Relaxed structures: amorphous Si60H40 at 2.170 g/cm³

A learned potential made each cell by melting and quenching, and DFT then relaxed it at 0 K.

A cell of the glass, at a fixed density (56 H and 84 Si atoms), relaxed in r2SCAN+rVV10:
140
Lattice="12.2726 0 0 0 12.2726 0 0 0 12.2726" pbc="T T T"
H 2.94 1.743 0.349
Si 5.222 2.974 0.325
H 0.319 10.599 0.385
Si 3.267 4.338 0.503
Si 11.735 7.465 0.542
Si 5.359 0.642 0.643
Si 5.161 7.598 0.615
H 10.257 7.632 0.631
Si 3.925 9.552 0.657
Si 10.342 3.276 0.82
Si 8.157 5.654 1.119
H 4.825 10.626 1.11
Si 9.29 11.813 1.177
H 4.109 0.275 1.348
Si 1.13 0.467 1.342
H 2.29 11.809 1.282
Si 0.161 9.5 1.371
H 8.147 8.639 1.538
Si 6.914 3.782 1.58
Si 1.24 4.143 1.579
Si 3.958 6.084 1.848
Si 7.131 7.577 1.785
Si 7.092 0.014 2.067
Si 9.962 1.512 2.175
Si 12.16 5.935 2.238
H 6.072 9.493 2.207
H 0.131 12.045 2.215
Si 10.042 5.044 2.275
Si 2.289 9.441 2.352
Si 10.536 10.331 2.471
Si 1.748 2.281 2.793
Si 7.827 2.087 2.858
Si 5.287 4.592 2.973
H 6.791 7.503 3.231
Si 2.619 7.323 3.293
Si 6.593 10.351 3.297
Si 3.89 2.819 3.618
H 12.073 8.986 3.849
Si 8.747 9.705 3.805
Si 3.052 10.966 4.031
Si 10.925 1.219 4.218
Si 9.05 5.547 4.279
Si 0.749 6.382 4.284
Si 11.583 11.313 4.32
Si 4.3 0.676 4.353
Si 6.815 4.97 4.614
H 5.216 6.749 4.66
Si 0.553 2.32 4.79
Si 9.386 7.787 4.846
H 8.947 10.81 4.796
Si 4.166 7.759 4.908
Si 4.943 9.931 4.906
Si 7.257 2.754 4.984
Si 11.732 8.106 5.017
H 3.371 0.844 5.537
Si 3.1 3.884 5.542
H 10.809 10.765 5.49
Si 1.279 11.18 5.539
Si 0.477 4.501 5.565
Si 6.123 0.925 5.805
Si 10.397 4.836 5.983
H 6.625 7.867 6.043
Si 9.895 0.885 6.247
H 3.527 7.445 6.205
Si 9.043 2.983 6.328
H 5.282 10.447 6.256
Si 6.686 6.417 6.373
Si 1.166 1.032 6.646
H 7.808 10.553 6.61
Si 0.649 9.223 6.691
Si 7.936 12.032 6.683
H 10.288 9.647 6.777
H 5.209 6.285 6.939
H 1.866 8.403 6.927
Si 4.65 4.718 6.953
Si 9.449 8.459 7.054
Si 3.072 2.264 7.308
H 5.928 4.068 7.354
H 2.716 10.898 7.447
H 5.054 8.662 7.548
Si 1.01 5.085 7.73
H 1.81 6.341 7.685
Si 10.056 6.377 7.735
Si 11.446 1.241 7.947
Si 5.093 1.301 7.859
H 7.781 0.147 8.121
H 4.017 5.185 8.217
Si 7.881 5.811 8.207
H 3.31 7.238 8.205
H 5.925 10.717 8.227
Si 8.303 3.563 8.375
H 6.669 8.822 8.373
Si 4.069 8.429 8.625
Si 8.058 9.136 8.741
Si 11.976 9.531 8.81
H 10.692 10.262 8.766
Si 3.058 10.503 8.847
H 11.335 0.114 8.916
Si 2.087 3.492 8.974
H 8.197 10.587 9.005
Si 10.495 3.156 9.122
Si 11.483 5.319 9.118
Si 5.056 11.592 9.055
Si 6.482 2.532 9.253
H 7.049 6.417 9.287
H 11.705 8.196 9.426
H 2.027 7.859 9.8
H 4.816 8.124 9.874
H 8.943 0.923 10.023
Si 1.184 10.625 10.208
H 9.59 11.376 10.186
H 4.029 1.961 10.425
H 8.436 4.869 10.359
Si 0.832 2.21 10.457
H 10.389 2.654 10.518
Si 3.326 4.801 10.475
Si 5.518 4.106 10.611
Si 7.637 1.137 10.681
Si 2.211 6.77 10.792
Si 8.299 8.168 10.803
H 6.396 5.26 10.925
Si 6.144 11.711 11.087
H 3.069 12.21 11.123
Si 2.874 1.404 11.181
Si 0.09 5.941 11.151
H 6.873 8.216 11.214
H 1.457 9.57 11.21
Si 8.849 5.972 11.26
Si 0.161 0.178 11.354
H 10.299 5.751 11.408
Si 10.35 11.339 11.439
H 5.232 6.981 11.543
H 10.847 9.933 11.514
H 3.492 9.94 11.566
H 6.669 10.401 11.566
H 8.98 9.071 11.761
H 7.883 1.839 11.968
Si 0.037 3.74 12.002
H 2.64 7.435 12.06
H 9.135 3.304 12.219

A cell of the glass, at a fixed density (56 H and 84 Si atoms), relaxed in r2SCAN+rVV10:
140
Lattice="12.2726 0 0 0 12.2726 0 0 0 12.2726" pbc="T T T"
H 4.141 3.833 0.297
H 11.266 3.437 0.416
Si 2.941 10.48 0.417
Si 10.394 7.356 0.588
Si 5.201 0.62 0.72
Si 1.241 1.514 0.689
Si 1.46 5.361 1.011
Si 0.42 7.492 0.955
Si 8.587 1.919 1.058
Si 6.568 8.578 1.119
H 5.896 4.816 1.173
H 8.341 4.809 1.184
H 7.344 2.683 1.337
Si 6.283 10.938 1.307
Si 7.115 5.167 1.933
Si 4.423 7.69 1.881
H 3.661 2.908 1.99
H 10.811 4.621 2.055
H 7.122 6.644 2.069
Si 11.97 10.664 2.101
Si 8.162 12.179 2.069
H 11.507 2.34 2.3
Si 2.989 9.443 2.513
Si 4.467 1.811 2.584
Si 3.204 5.799 2.554
Si 12.101 5.013 2.654
Si 0.856 0.353 2.755
Si 10.116 2.208 2.77
Si 9.675 7.196 2.805
Si 8.177 8.86 2.843
Si 9.724 10.645 2.785
H 4.109 4.672 2.882
Si 0.792 8.767 2.871
H 9.305 5.86 3.314
H 11.892 6.301 3.321
H 10.129 0.99 3.626
H 2.21 3.28 3.578
Si 5.812 11.031 3.635
H 9.745 3.322 3.661
H 10.715 7.76 3.716
Si 2.92 0.562 3.81
H 2.455 6.097 3.82
Si 7.264 0.502 4.091
Si 7.094 4.437 4.095
Si 6.035 2.405 4.193
Si 0.951 3.752 4.198
Si 5.112 7.709 4.199
Si 3.652 10.739 4.32
H 8.522 4.452 4.45
H 0.157 2.584 4.626
Si 6.803 9.229 4.637
H 10.79 4.681 4.892
H 3.839 8.019 4.933
Si 0 12.233 4.933
Si 10.292 10.975 4.997
Si 0.436 8.147 5.097
H 0.246 6.676 5.171
H 3.524 4.293 5.265
H 1.233 4.638 5.348
H 1.088 11.284 5.348
Si 6 5.993 5.398
H 1.782 8.4 5.67
H 10.671 2.221 5.845
Si 8.529 12.139 5.888
Si 2.979 1.47 5.984
H 8.13 3.239 5.956
H 2.292 2.778 6.078
Si 10.799 9.041 6.212
Si 5.273 1.709 6.269
Si 10.538 4.967 6.337
Si 4.223 4.946 6.398
Si 11.787 1.538 6.57
Si 7.316 10.342 6.614
H 5.326 8.135 6.708
Si 3.572 10.557 6.657
Si 9.653 7.026 6.897
H 11.851 4.904 7.022
H 1.489 6.467 7.044
H 1.368 9.81 6.976
Si 5.538 11.756 7.01
Si 7.397 6.599 7.145
Si 8.958 3.45 7.184
H 1.526 4.078 7.511
Si 2.89 6.484 7.515
Si 4.123 8.466 7.51
Si 2.446 0.001 7.715
Si 8.772 1.193 7.732
Si 5.326 3.47 7.777
H 0.981 12.065 7.888
Si 0.697 2.958 8.016
H 6.97 7.771 8.132
Si 10.794 0.274 8.24
Si 11.062 10.243 8.249
Si 7.321 4.598 8.317
Si 0.947 9.563 8.368
H 0.966 8.09 8.547
H 1.58 1.927 8.616
Si 7.595 9.374 8.699
H 4.693 8.553 8.879
H 2.854 6.09 8.958
Si 10.244 6.863 9.196
H 1.925 10.265 9.225
H 2.754 3.674 9.345
H 5.368 6.187 9.291
H 11.72 6.695 9.273
Si 5.595 12.214 9.279
Si 7.345 1.365 9.533
Si 3.995 2.899 9.567
Si 9.694 9.056 9.608
Si 3.475 0.663 9.747
H 7 2.796 9.663
H 10.775 4.51 9.741
H 7.565 4.799 9.772
Si 11.774 3.429 9.937
H 3.498 9.958 9.95
H 1.119 0.01 10.23
Si 10.79 1.353 10.265
Si 6.372 10.366 10.337
H 0.866 6.411 10.432
H 7.322 8.111 10.374
H 1.427 8.614 10.43
H 2.604 4.774 10.691
Si 5.434 6.046 10.781
Si 2.145 6.107 11.118
Si 4.337 9.547 11.111
Si 9.314 6.079 11.233
Si 0.153 0.261 11.339
Si 8.778 0.906 11.264
Si 5.041 3.863 11.386
H 9.244 4.607 11.461
Si 7.275 7.193 11.565
H 6.34 3.255 11.737
Si 3.896 7.391 11.748
Si 1.258 9.111 11.8
Si 8.045 10.992 11.781
Si 9.772 9.443 11.877
H 6.106 1.329 12.049
Si 3.092 0.432 12.054
Si 0.385 3.54 12.144
Si 11.771 10.507 12.091

A cell of the glass, at a fixed density (56 H and 84 Si atoms), relaxed in r2SCAN+rVV10:
140
Lattice="12.2726 0 0 0 12.2726 0 0 0 12.2726" pbc="T T T"
H 11.252 4.635 0.003
Si 11.678 7.325 0.147
Si 4.761 2.028 0.241
H 2.82 11.819 0.165
Si 9.085 2.682 0.266
H 9.234 8.473 0.4
Si 11.576 9.604 0.434
Si 4.947 5.772 0.459
H 0.612 12.084 0.605
H 9.198 5.721 0.68
Si 7.862 11.332 0.709
Si 11.656 0.546 0.994
Si 10.116 4.601 0.979
Si 3.31 7.343 1.01
Si 3.388 0.47 1.18
Si 8.086 7.927 1.178
H 11.319 6.664 1.423
Si 10.064 11.044 1.409
Si 7.925 1.192 1.538
Si 1.594 3.86 1.532
H 4.913 4.753 1.526
Si 4.399 9.473 1.54
H 2.947 3.246 1.65
H 2.182 1.145 1.741
H 1.998 10.795 1.683
Si 6.709 9.649 1.797
Si 6.117 2.527 2.005
H 6.811 3.843 1.993
Si 0.908 9.873 2.032
H 10.683 4.823 2.315
H 5.385 7.176 2.345
H 1.503 8.552 2.321
Si 0.01 2.297 2.419
Si 1.997 6.001 2.495
H 11.019 2.975 2.75
H 0.676 6.608 2.791
Si 4.118 11.37 2.891
H 8.842 5.539 3.114
H 6.111 5.168 3.205
Si 8.745 7.006 3.168
H 11.817 8.027 3.245
H 0.236 10.352 3.265
Si 9.672 10.362 3.586
Si 8.629 1.538 3.707
H 9.299 2.86 3.665
H 2.403 3.412 3.699
Si 5.528 6.445 3.652
H 0.482 1.856 3.751
H 7.646 4.069 3.806
Si 10.511 8.237 3.907
H 1.094 12.02 3.92
H 2.465 9.593 3.999
Si 7.378 10.005 3.951
Si 6.316 1.629 4.139
Si 2.504 0.06 4.218
H 10.779 5.363 4.194
Si 3.302 6.413 4.329
H 4.763 9.102 4.308
Si 5.822 11.642 4.482
Si 7.135 7.786 4.642
Si 2.715 2.325 4.652
Si 3.387 8.756 4.806
Si 9.973 12.27 4.783
H 11.334 0.507 5.084
H 10.617 3.232 5.307
Si 7.628 4.332 5.251
H 1.14 8.761 5.303
Si 11.101 4.624 5.44
H 8.553 5.483 5.436
H 0.316 4.628 5.508
Si 4.776 2.562 5.607
H 2.811 11.896 5.607
H 0.57 11.268 6.036
H 9.155 12.024 5.989
Si 5.517 4.69 6.099
Si 0.702 7.643 6.188
Si 10.645 7.855 6.154
Si 2.502 6.099 6.429
H 12.263 2.509 6.525
H 8.134 10.192 6.55
H 7.304 1.368 6.561
Si 1.473 2.499 6.599
Si 5.24 11.331 6.786
Si 7.969 2.666 6.854
Si 6.756 7.665 6.905
Si 3.392 9.846 6.904
Si 4.693 6.611 7.139
Si 10.174 5.839 7.222
Si 1.444 11.104 7.233
H 10.798 0.524 7.319
H 9.344 2.364 7.323
Si 4.517 1.244 7.518
Si 6.977 9.904 7.452
Si 10.351 9.647 7.631
H 8.353 12.271 7.684
Si 2.455 4.197 7.82
Si 9.78 11.912 7.931
Si 2.259 0.855 7.961
Si 6.6 4.074 8.065
Si 7.949 6.013 8.142
Si 0.868 7.922 8.433
H 11.963 1.49 8.66
Si 0.069 10.022 8.709
Si 4.522 3.284 8.801
Si 3.041 8.549 8.801
H 10.275 3.186 8.936
Si 11.76 6.11 8.92
H 5.08 10.996 9.104
Si 4.544 6.936 9.395
Si 11.535 2.623 9.512
Si 0.8 4.324 9.492
H 8.005 2.484 9.719
Si 9.702 8.802 9.694
Si 7.533 9.502 9.665
H 5.097 0.91 9.785
H 3.679 5.963 10.112
Si 2.315 1.326 10.225
H 1.891 11.185 10.158
Si 9.809 12.217 10.215
Si 5.477 11.846 10.289
Si 8.3 5.73 10.423
H 1.658 7.32 10.373
Si 10.358 6.782 10.599
Si 2.528 9.922 10.588
Si 11.156 10.402 10.621
H 3.283 0.297 10.651
Si 5.82 8.369 10.701
Si 7.687 11.528 10.735
Si 7.816 3.477 10.813
Si 3.563 3.208 10.922
H 1.079 1.055 11.006
H 6.371 3.497 11.17
Si 10.768 1.635 11.433
H 4.62 4.991 11.506
H 1.551 9.319 11.532
Si 1.778 4.549 11.574
Si 4.538 10.155 11.631
H 5.739 1.17 11.765
Si 1.629 6.864 11.787
Si 6.877 6.754 11.96

A cell of the glass, at a fixed density (56 H and 84 Si atoms), relaxed in r2SCAN+rVV10:
140
Lattice="12.2726 0 0 0 12.2726 0 0 0 12.2726" pbc="T T T"
H 4.955 4.548 0.004
H 1.972 2.747 0.246
H 5.908 1.776 0.393
Si 10.317 11.949 0.504
H 0.469 0.813 0.654
H 6.178 3.784 0.987
Si 7.434 9.203 0.968
Si 9.348 3.53 1.123
H 4.292 7.499 1.09
Si 1.788 0.302 1.171
H 11.918 5.276 1.182
H 4.067 3.144 1.262
Si 1.341 10.317 1.297
H 6.9 11.96 1.33
H 12.232 2.94 1.413
Si 5.883 10.862 1.356
H 2.643 5.765 1.588
Si 9.569 7.087 1.641
Si 9.481 1.366 1.747
H 8.05 0.992 1.837
Si 1.691 6.888 1.834
Si 7.264 4.114 1.925
H 6.269 7.108 1.871
Si 11.406 10.51 1.945
Si 10.71 5.146 2.025
Si 7.476 6.346 2.271
H 3.982 9.157 2.302
H 6.651 1.507 2.483
H 4.754 5.91 2.647
Si 3.949 2.96 2.729
Si 2.564 8.884 2.657
H 3.313 11.478 2.874
Si 10.172 8.851 2.959
Si 2.116 1.634 3.094
Si 0.123 2.7 3.154
H 6.863 3.598 3.248
Si 7.959 9.554 3.242
Si 4.748 11.48 3.233
Si 5.521 1.391 3.419
H 5.165 8.151 3.568
Si 10.618 1.39 3.725
H 8.079 0.541 3.761
Si 4.303 5.02 3.753
Si 0.773 6.45 3.888
Si 11.383 11.517 4.043
Si 11.702 4.644 4.071
H 8.022 2.736 4.294
H 4.91 10.613 4.419
Si 6.32 8.396 4.467
Si 7.919 11.531 4.455
Si 7.496 6.456 4.593
Si 11.419 7.913 4.619
H 0.439 11.528 4.685
H 5.992 1.631 4.803
H 2.22 10.925 4.766
Si 2.344 9.466 4.938
Si 2.702 5.99 5.092
H 3.767 0.037 5.21
Si 9.206 2.577 5.15
Si 2.58 0.932 5.261
H 6.586 3.512 5.346
H 6.732 11.616 5.318
Si 5.998 4.858 5.354
H 0.335 2.236 5.624
Si 9.564 6.85 5.567
H 3.403 7.189 5.62
H 3.627 9.234 5.637
Si 9.808 10.95 5.627
H 5.811 9.043 5.7
H 4.719 2.933 5.785
Si 10.172 4.617 5.823
H 1.483 0.26 5.981
H 0.849 4.169 6.22
Si 0.444 8.953 6.226
H 8.835 1.687 6.283
H 7.68 9.114 6.31
H 5.341 11.045 6.296
Si 3.548 2.529 6.603
Si 9.131 8.916 6.625
Si 2.207 4.437 6.786
H 7.315 2.969 6.942
H 3.058 11.146 6.947
Si 12.109 1.972 7.02
Si 10.783 0.106 7.178
H 11.378 6.541 7.309
H 4.696 6.837 7.297
Si 5.324 5.514 7.498
H 4.126 8.577 7.646
H 8.504 6.2 7.66
Si 12.211 10.675 7.719
Si 5.519 11.36 7.734
Si 10.995 3.85 7.779
Si 0.268 7.304 7.836
Si 2.141 11.012 8.109
Si 4.451 1.101 8.299
Si 7.545 3.392 8.351
H 11.991 4.678 8.493
Si 1.916 5.878 8.562
Si 7.362 5.862 8.576
H 2.393 9.633 8.601
Si 4.84 9.306 8.727
Si 7.656 11.444 8.667
Si 1.289 2.372 8.786
Si 8.682 9.341 8.818
H 3.022 6.816 8.93
Si 9.478 0.553 9.021
H 10.309 6.335 9.06
H 12.045 7.97 9.079
H 3 3.6 9.161
Si 4.38 4.309 9.268
Si 6.793 8.144 9.32
Si 9.65 2.878 9.409
Si 2.517 0.554 9.475
Si 5.773 2.502 9.518
H 1.42 5.171 9.764
Si 12.035 10.366 10.025
Si 11.856 2.236 10.349
Si 10.071 5.919 10.459
Si 11.126 0.1 10.676
H 10.909 4.721 10.742
Si 10.029 9.383 10.658
Si 3.746 9.315 10.806
Si 6.956 11.799 10.825
Si 7.789 5.575 10.856
H 1.054 6.376 11.119
Si 8.412 3.376 11.331
Si 4.049 5.26 11.342
Si 6.75 1.757 11.445
Si 1.466 9.49 11.375
Si 6.802 7.591 11.601
Si 4.844 11.193 11.632
Si 3.275 0.611 11.654
H 3.855 1.979 11.711
H 2.668 4.839 11.679
Si 4.531 7.432 11.901
Si 10.614 7.553 11.914
H 0.689 4.662 12.039
Si 8.624 10.672 11.977
Si 0.662 7.434 12.078
Si 0.598 3.199 12.199

A cell of the glass, at a fixed density (56 H and 84 Si atoms), relaxed in r2SCAN+rVV10:
140
Lattice="12.2726 0 0 0 12.2726 0 0 0 12.2726" pbc="T T T"
Si 0.395 8.262 0.091
Si 2.442 0.424 0.384
H 12.12 6.918 0.466
Si 4.751 9.949 0.5
Si 9.941 1.034 0.749
Si 0.693 2.536 0.733
Si 8.521 6.256 0.809
Si 7.566 3.991 1.028
Si 9.309 10.117 0.971
Si 12.226 0.368 1.108
Si 11.476 4.293 1.112
H 7.298 2.007 1.165
Si 7.013 0.579 1.629
Si 4.112 2.668 1.559
Si 5.832 8.248 1.627
Si 2.969 10.794 1.632
Si 9.6 3.113 1.721
Si 8.136 8.338 1.846
Si 5.478 4.542 1.857
Si 2.585 6.702 1.92
Si 1.65 8.88 1.933
H 10.751 7.105 2.103
H 11.999 5.14 2.208
H 8.577 5.744 2.234
Si 8.976 11.864 2.461
Si 2.062 2.794 2.614
H 1.645 5.894 2.722
Si 4.746 6.565 2.773
Si 5.258 1.218 2.895
H 6.187 10.643 3.076
H 8.597 8.012 3.218
H 1.656 4.064 3.259
H 10.097 9.805 3.35
Si 0.201 11.987 3.426
Si 3.737 11.916 3.535
Si 10.954 6.879 3.557
H 7.527 3.2 3.699
Si 10.349 2.756 3.839
H 3.802 3.885 3.773
H 0.066 6.42 3.796
H 11.729 3.317 3.856
H 4.905 9.049 3.936
Si 0.681 9.71 3.862
Si 7.376 10.889 3.937
H 10.022 5.838 4.056
Si 10.401 0.467 4.16
Si 1.977 1.001 4.208
H 7.859 6.082 4.17
Si 6.426 2.504 4.408
Si 10.855 9.03 4.372
H 1.793 5.364 4.548
Si 4.314 10.115 4.789
H 9.597 3.446 4.921
Si 4.723 4.029 4.944
Si 4.956 6.388 5.068
Si 7.172 6.937 5.174
Si 7.195 0.498 5.311
Si 7.616 9.167 5.466
Si 2.292 9.361 5.485
H 0.378 3.448 5.563
H 11.512 6.985 5.861
H 7.33 4.187 6.009
Si 1.998 5.47 6.01
H 5.097 10.246 6.047
Si 9.312 0.453 6.219
H 4.298 0.285 6.264
H 9.488 5.33 6.26
Si 3.223 7.371 6.301
Si 9.752 9.236 6.355
H 7.607 6.501 6.529
H 0.174 12.027 6.489
Si 2.091 1.453 6.568
Si 3.18 3.538 6.573
H 2.061 10.334 6.59
H 10.9 2.826 6.769
Si 12.072 3.887 6.849
Si 12.218 6.125 6.819
Si 5.635 0.297 6.924
H 0.687 1.786 6.911
Si 8.443 4.518 6.935
H 10.025 7.94 7.021
H 0.199 8.847 7.228
Si 9.42 2.464 7.404
Si 6.754 9.077 7.595
H 3.463 7.616 7.744
H 5.487 8.3 7.684
Si 9.915 11.114 7.757
H 7.456 2.476 7.934
Si 12.144 11.738 7.922
H 0.446 3.514 8.131
H 0.209 6.809 8.092
H 3.81 11.578 8.178
Si 6.004 2.108 8.255
Si 0.692 9.653 8.381
Si 4.384 3.738 8.474
H 2.143 9.447 8.534
Si 6.419 11.145 8.544
Si 2.798 0.287 8.648
H 10.649 5.559 8.845
Si 7.681 5.601 8.856
Si 8.215 7.815 8.865
H 4.735 6.846 9.023
H 2.044 5.151 9.145
H 9.639 8.154 9.054
Si 5.396 5.568 9.388
H 4.174 9.411 9.428
Si 10.227 2.319 9.55
H 1.729 7.454 9.515
Si 8.479 11.631 9.538
H 6.194 1.44 9.577
H 12.244 9.169 9.578
H 5.428 11.101 9.639
Si 12.087 0.987 9.702
H 10.771 3.665 9.833
Si 3.421 2.183 9.899
H 11.591 7.477 9.898
H 8.458 5.146 10.034
Si 11.42 6.021 10.03
H 7.116 3.595 10.091
H 5.752 8.692 10.155
Si 1.212 4.893 10.371
H 10.267 9.109 10.55
Si 1.281 2.591 10.712
Si 7.083 8.373 10.736
Si 2.217 11.447 10.672
Si 3.575 9.57 10.779
Si 2.142 7.804 10.9
Si 8.8 1.25 10.956
H 5.393 0.208 11.217
Si 7.066 2.778 11.339
Si 12.261 11.554 11.304
H 9.452 4.173 11.359
Si 7.938 10.389 11.388
Si 4.774 2.676 11.65
Si 4.892 5.063 11.667
Si 10.986 9.666 11.724
Si 10.218 5.36 11.834
Si 2.724 5.864 11.974
Si 6.416 6.777 12.219
Si 6.173 11.637 12.161

A cell of the glass, at a fixed density (56 H and 84 Si atoms), relaxed in r2SCAN+rVV10:
140
Lattice="12.2726 0 0 0 12.2726 0 0 0 12.2726" pbc="T T T"
H 7.539 4.313 0.153
Si 1.331 6.394 0.193
H 7.942 0.489 0.295
H 6.642 2.456 0.261
H 0.194 3.454 0.302
Si 10.051 5.963 0.277
Si 0.591 10.855 0.356
H 1.053 7.767 0.715
H 4.979 9.581 0.818
Si 6.303 10.244 0.756
Si 7.381 8.124 0.98
Si 8.968 1.213 1.099
Si 9.712 8.083 1.072
H 10.211 4.852 1.247
Si 4.786 5.011 1.292
H 3.739 7.546 1.317
H 3.316 10.007 1.273
Si 3.633 1.507 1.748
Si 0.65 3.591 1.699
Si 2.447 5.023 1.743
H 9.301 10.476 1.895
H 11.391 11.703 1.945
Si 5.339 2.982 2.18
H 0.58 2.242 2.294
Si 6.504 6.29 2.324
Si 9.947 11.758 2.297
H 1.066 0.682 2.379
Si 7.547 2.462 2.408
H 11.967 4.483 2.4
H 1.997 8.827 2.367
H 9.844 8.275 2.535
H 11.845 9.457 2.52
Si 1.384 11.517 2.467
Si 3.202 8.015 2.63
H 9.427 4.863 2.823
Si 6.013 11.209 2.8
Si 3.708 11.784 2.762
Si 8.019 4.596 3.166
H 11.57 7.175 3.2
H 4.284 8.86 3.18
H 10.567 2.649 3.281
Si 2.417 6.129 3.735
Si 11.917 8.534 3.669
H 0.721 11.005 3.694
Si 7.282 0.587 3.759
H 11.216 4.713 4.122
H 0.025 1.055 4.194
Si 3.131 1.552 4.197
H 1.031 6.256 4.222
H 9.407 6.468 4.232
H 1.031 8.482 4.167
H 2.607 9.781 4.232
Si 9.438 0.02 4.43
H 0.737 3.396 4.435
Si 6.304 7.322 4.356
Si 4.771 3.19 4.456
Si 6.168 9.596 4.453
Si 10.022 2.235 4.606
H 8.992 8.725 4.647
Si 0.966 1.993 4.835
Si 8.504 7.366 4.993
H 4.827 9.749 5.088
Si 8.266 3.608 5.253
Si 3.66 5.019 5.307
H 11.433 6.7 5.371
Si 11.356 5.243 5.496
H 11.068 2.45 5.645
Si 2.762 10.179 5.647
Si 11.162 9.349 5.694
Si 3.94 12.18 5.655
Si 6.211 0.249 5.761
Si 6.367 2.55 6.01
H 0.324 4.734 6.114
H 0.254 12.081 6.118
Si 4.976 6.707 6.156
H 0.779 6.964 6.168
Si 9.523 10.856 6.222
H 0.901 1.845 6.298
H 2.662 4.494 6.285
Si 7.237 10.476 6.303
Si 0.626 10.682 6.472
H 11.103 8.181 6.602
Si 9.507 4.78 6.77
Si 3.45 8.304 6.778
H 8.5 1.109 7.049
Si 8.429 6.709 7.208
H 1.08 3.315 7.346
Si 1.451 7.337 7.413
H 10.06 11.587 7.398
H 10.8 2.277 7.787
Si 4.106 0.445 7.95
Si 6.35 5.945 7.869
Si 5.99 3.646 7.981
H 1.046 8.656 7.981
H 9.914 9.116 8.176
H 3.892 5.752 8.278
Si 6.462 9.604 8.272
Si 8.04 0.777 8.424
Si 10.557 3.607 8.39
H 0.992 1.244 8.456
Si 3.943 2.66 8.566
Si 1.844 3.604 8.562
H 11.858 4.276 8.59
Si 2.46 5.802 8.733
Si 4.225 9.23 8.725
Si 9.533 7.824 8.848
Si 0.686 10.573 8.791
Si 6.156 11.794 8.896
H 10.98 0.745 8.957
Si 11.611 6.855 9.096
Si 2.924 11.129 9.103
H 9.213 0.283 9.151
Si 0.099 0.421 9.316
Si 7.395 2.617 9.553
H 10.091 11.015 9.584
H 1.177 3.131 9.799
Si 7.891 8.977 9.975
Si 6.446 5.907 10.195
Si 0.004 8.778 10.178
Si 9.439 3.375 10.35
H 1.376 8.465 10.702
Si 9.355 10.569 10.788
H 10 0.582 10.946
Si 4.074 2.778 10.859
H 12.009 4.299 10.874
Si 2.944 6.451 10.858
Si 4.056 8.447 10.9
Si 11.815 5.75 11.13
Si 6.319 7.917 11.248
Si 5.842 11.799 11.246
Si 3.523 11.866 11.225
Si 6.121 1.819 11.306
Si 4.631 4.96 11.275
Si 8.298 5.077 11.379
H 8.577 11.634 11.446
Si 0.336 0.77 11.607
Si 10.463 1.773 11.726
Si 2.496 1.552 11.997
Si 11.02 9.533 12.02
Si 2.738 9.972 12.16
